Relaxed surfaces of CaGd4O7 (P-1)

Miller indices refer to the conventional cell with roughly a = 7.2 Å, b = 9.2 Å, c = 11.6 Å, alpha = 72.5°, beta = 81.0°, gamma = 90.0°. A slab's termination, or an adsorbate's site, needn't be the most stable one. Unless it was free, the lattice is the bulk crystal's, which may come from another functional.

A (01-1) slab (8 Ca, 32 Gd and 56 O atoms, net moment 28 μB), relaxed in r2SCAN:
96
Lattice="7.1963 0 0 -1.8362 16.7117 0 0 0 26.2519" pbc="T T F"
O -0.928 9.431 7.785
O 2.686 9.443 7.795
O 0.922 12.764 7.843
O 4.426 12.758 7.885
O 2.654 15.987 7.908
O -0.935 16.078 7.892
Gd 0.872 10.611 8.435
Gd 4.487 10.604 8.445
Ca -0.923 13.84 8.418
Gd 2.67 13.794 8.523
Gd 2.688 0.217 8.746
Gd 6.302 0.205 8.749
O 2.657 2.577 8.735
O 6.321 2.578 8.766
O 0.88 6.048 8.848
Gd 0.891 3.794 8.904
Ca 4.487 3.789 8.865
O 4.479 6.075 9.021
Gd 2.669 7.559 8.977
Gd 6.29 7.553 8.98
O 0.889 8.891 9.992
O 4.463 8.941 10.013
O -0.857 11.563 10.118
O 2.598 11.67 10.072
O 0.878 14.912 10.217
O 4.429 14.993 10.21
O 0.9 0.922 10.432
O 4.479 0.936 10.44
O 0.889 3.717 11.1
O 4.489 3.715 11.176
O 2.706 7.15 11.248
O 6.249 7.153 11.238
Gd 2.706 2.193 11.449
Gd 6.268 2.193 11.435
Gd 0.859 12.599 11.376
Ca 4.461 12.599 11.399
Gd 4.479 5.97 11.525
Ca 0.878 6.003 11.608
Gd -0.94 9.523 11.59
Gd 2.683 9.51 11.585
Gd -0.956 15.726 11.651
Gd 2.661 15.718 11.679
O 2.619 13.632 12.425
O 4.453 10.603 12.452
O 0.889 10.657 12.454
O -0.904 13.635 12.484
O 2.685 0.099 12.624
O 6.292 0.099 12.633
O 2.693 2.721 13.629
O 6.282 2.721 13.619
O 0.923 5.899 13.828
O 4.446 5.895 13.768
O -0.911 8.927 13.8
O 2.653 8.873 13.798
Gd 0.88 3.812 14.574
Gd 4.498 3.804 14.602
Ca 2.664 13.528 14.645
Gd 0.859 10.02 14.667
Gd 4.482 10.007 14.662
Gd -0.938 13.56 14.727
Gd 2.672 0.626 14.805
Gd 6.306 0.626 14.818
Gd 2.683 6.932 14.878
Ca 6.277 6.932 14.854
O 0.836 12.381 15.003
O 4.49 12.377 15.013
O -0.947 15.816 15.076
O 2.652 15.814 15.152
O 0.898 1.884 15.812
O 4.478 1.897 15.821
O 6.309 4.538 16.043
O 2.664 4.619 16.036
O 4.399 7.967 16.134
O 0.943 7.861 16.181
O -0.921 10.59 16.238
O 2.653 10.64 16.26
O -0.938 13.456 17.23
Gd 0.873 11.971 17.275
Gd 4.448 11.978 17.272
Gd 2.651 15.737 17.348
O 2.662 13.483 17.403
Ca -0.945 15.742 17.386
O 2.721 0.242 17.514
O 6.255 0.241 17.487
Gd 2.69 2.602 17.506
Gd 6.273 2.614 17.504
Gd 0.872 5.737 17.73
Ca 4.465 5.691 17.836
Gd -0.945 8.927 17.807
Gd 2.67 8.92 17.818
O 0.888 3.544 18.345
O 4.477 3.453 18.361
O 2.62 6.768 18.409
O 6.312 6.773 18.367
O 0.856 10.088 18.457
O 4.469 10.1 18.467

A (011) slab (8 Ca, 32 Gd and 56 O atoms, net moment 28 μB), relaxed in r2SCAN:
96
Lattice="7.1963 0 0 -1.8183 12.2564 0 0 0 31.3045" pbc="T T F"
O 0.977 8.81 7.724
O 4.448 8.77 7.773
Gd 0.917 10.948 8.301
Gd 2.73 7.696 8.45
Ca 4.512 10.896 8.438
Ca -0.889 7.757 8.458
O 2.729 0.884 9.006
O 6.328 0.889 9.046
O 0.976 5.849 9.142
O 4.452 5.858 9.149
O -0.791 10.738 9.508
O 2.622 10.743 9.512
Gd 2.72 4.306 9.647
Gd 6.324 4.343 9.631
Gd 0.914 0.851 10.347
Gd 4.544 0.858 10.351
O 0.904 3.16 10.409
O 4.539 3.161 10.409
O 2.725 7.95 10.623
O -0.885 7.923 10.683
Gd 0.913 6.889 11.538
Gd 4.525 6.866 11.521
O 4.506 11.637 11.543
O 2.725 5.079 11.644
O 6.317 5.103 11.613
O 0.922 11.648 11.599
Gd -0.863 9.999 11.709
Gd 2.699 10.02 11.702
O 0.934 8.894 12.57
O 4.499 8.887 12.591
O 0.932 1.488 12.702
O 4.526 1.479 12.706
Gd 0.929 3.766 12.756
Gd 4.521 3.754 12.761
Gd 2.716 0.412 13.548
Gd 6.339 0.399 13.559
O 0.891 5.994 13.672
O 4.558 6.011 13.673
O -0.938 10.966 14.138
O 2.725 3.544 14.221
O 6.322 3.617 14.215
O 2.771 10.967 14.207
Ca 0.932 9.287 14.771
Gd 4.517 9.282 14.762
Gd -0.872 5.909 14.914
Ca 2.724 5.959 14.908
O -0.909 8.096 15.489
O 2.77 8.123 15.503
O 2.772 0.68 15.816
O 6.29 0.652 15.802
Ca 6.336 2.816 16.397
Gd 2.734 2.867 16.39
Ca -0.887 11.745 16.533
Gd 2.724 11.75 16.543
O 2.736 5.158 17.09
O 6.335 5.231 17.084
O 4.471 10.065 17.098
O 0.983 10.066 17.166
O 0.972 2.782 17.633
O 4.501 2.764 17.631
Gd 2.72 8.376 17.745
Gd -0.852 8.363 17.756
Gd 0.934 5.01 18.548
Gd 4.539 5.021 18.543
O 0.931 7.287 18.603
O 4.533 7.296 18.598
O -0.89 12.138 18.734
O 2.742 12.145 18.714
Gd 0.908 11.033 19.595
Gd 4.543 11.011 19.602
O 2.743 3.672 19.692
O 6.334 3.696 19.661
O -0.876 9.384 19.706
Gd 0.95 1.886 19.767
Gd 4.534 1.909 19.783
O 2.735 9.394 19.762
O 2.748 0.852 20.621
O 6.335 0.824 20.682
O 0.959 5.615 20.895
O 4.52 5.613 20.896
Gd 0.949 7.924 20.957
Gd 4.515 7.917 20.953
Gd 2.736 4.432 21.673
Gd 6.34 4.47 21.657
O 0.837 10.295 21.797
O 4.619 10.287 21.792
O 0.886 2.926 22.162
O 4.607 2.917 22.156
O -0.867 7.891 22.299
O 2.731 7.886 22.258
Ca 2.752 1.017 22.847
Gd 6.329 1.08 22.855
Ca 2.73 10.135 22.866
Gd -0.872 10.083 23.003
O 4.612 0.005 23.531
O -0.933 12.221 23.581

A (010) slab (8 Ca, 32 Gd and 56 O atoms, net moment 28 μB), relaxed in r2SCAN:
96
Lattice="7.1963 0 0 -1.8273 11.4425 0 0 0 33.2471" pbc="T T F"
O 2.699 5.515 7.922
O 6.258 5.515 7.923
Gd 0.879 6.841 8.058
Gd 4.482 6.882 8.075
O -0.866 8.376 8.702
O 2.617 8.363 8.725
Gd 0.89 10.139 9.379
Ca 4.466 10.168 9.422
O 2.614 11.355 9.644
O -0.868 11.382 9.761
Gd 2.676 4.484 9.93
Gd 6.285 4.489 9.933
O 0.882 6.18 10.075
O 4.478 6.221 10.074
O 0.883 3.295 10.655
O 4.48 3.354 10.73
Gd 2.686 7.559 11.145
Gd -0.926 7.567 11.177
O 0.889 8.963 11.232
O 4.47 8.903 11.269
Ca 4.501 1.153 11.466
Gd 0.902 1.194 11.555
O 2.709 5.394 12.056
O 6.253 5.389 12.051
O 6.322 0.35 12.47
O 2.683 0.366 12.473
Ca 0.883 4.476 12.913
Gd 4.483 4.454 12.889
O -0.899 8.304 13.298
O 2.658 8.274 13.308
Gd 0.873 9.716 13.427
Gd 4.484 9.684 13.431
O 0.897 2.407 13.837
O 4.503 2.495 13.931
O -0.914 10.942 14.56
O 2.664 10.969 14.557
Gd 2.703 1.297 14.72
Gd 6.293 1.286 14.708
O 4.451 5.642 14.793
O 0.932 5.651 14.813
Ca -0.902 6.998 15.126
Gd 2.677 7.001 15.126
O 0.934 8.55 15.934
O 4.423 8.607 15.87
O 2.705 2.876 16.416
O 6.287 2.866 16.412
Gd 0.886 4.22 16.562
Gd 4.509 4.215 16.582
Gd -0.94 10.212 16.665
Gd 2.683 10.208 16.686
O 2.691 0.109 16.83
O 6.307 0.119 16.835
O 2.636 5.878 17.313
O -0.853 5.821 17.377
Gd 0.892 7.427 18.122
Ca 4.472 7.428 18.121
O 2.637 8.776 18.434
Gd 2.694 1.687 18.527
Gd 6.301 1.699 18.539
O -0.882 8.785 18.454
O 0.905 3.458 18.69
O 4.484 3.485 18.686
O 0.894 0.49 19.317
O 4.5 0.578 19.409
Gd 2.696 4.711 19.82
Gd 6.282 4.743 19.817
O 4.468 6.123 19.949
O 0.912 6.153 19.939
Ca 2.686 9.951 20.334
Gd -0.915 9.973 20.358
O 2.713 2.619 20.773
O 6.272 2.634 20.777
O 0.86 9.032 21.189
O 4.512 9.039 21.196
Gd 4.494 1.791 21.692
Ca 0.896 1.831 21.78
O 2.68 5.464 22.016
O 6.295 5.524 21.978
Gd 0.883 6.868 22.102
Gd 4.495 6.86 22.071
O -0.912 11.073 22.517
O 2.686 11.132 22.592
O -0.909 8.206 23.172
O 2.687 8.248 23.172
Gd 0.892 9.943 23.317
Gd 4.48 9.939 23.314
O 4.437 3.045 23.486
O 0.955 3.072 23.603
Ca 6.299 4.259 23.824
Gd 2.679 4.288 23.868
O 0.952 6.064 24.522
O 4.435 6.052 24.545
Gd -0.913 7.545 25.172
Gd 2.69 7.586 25.189
O 0.87 8.913 25.325
O 4.507 8.912 25.324
